Relaxed surfaces of ScSe2 (P-3m1)

Miller indices refer to the conventional cell with roughly a = 3.9 Å, c = 5.7 Å. A slab's termination, or an adsorbate's site, needn't be the most stable one. Unless it was free, the lattice is the bulk crystal's, which may come from another functional.

A (0001) slab (2 Sc and 4 Se atoms), relaxed in RPBE:
6
Lattice="3.835 0 0 -1.9175 3.3212 0 0 0 23.6919" pbc="T T F"
Se 1.917 1.107 6.562
Sc 0 0 8.112
Se 0 2.214 9.666
Se 1.917 1.107 14.026
Sc 0 0 15.58
Se 0 2.214 17.13

A (0001) slab with O2H added as an adsorbate (1 H, 2 O, 6 Sc and 12 Se atoms), relaxed in RPBE with the first 9 atoms held:
21
Lattice="0 6.6424 0 -5.7525 3.3212 0 0 0 23.6919" pbc="T T F"
Se -1.917 1.107 5.312
Se -3.835 4.428 5.312
Se 0 4.428 5.312
Sc 0 0 6.862
Sc -1.917 3.321 6.862
Sc -3.835 6.642 6.862
Se -3.835 2.214 8.416
Se 0 2.214 8.416
Se -1.917 5.535 8.416
Se -1.777 7.118 12.86
Se -3.688 3.91 13.317
Se -5.453 7.195 13.337
Sc -5.733 9.464 14.586
Sc -1.723 3.058 14.801
Sc -3.443 6.136 14.803
O -1.749 7.586 14.751
O -1.672 4.99 15.688
H -1.578 5.094 16.65
Se -5.445 5.474 16.782
Se -4.215 2.646 16.948
Se -3.724 6.964 17.49
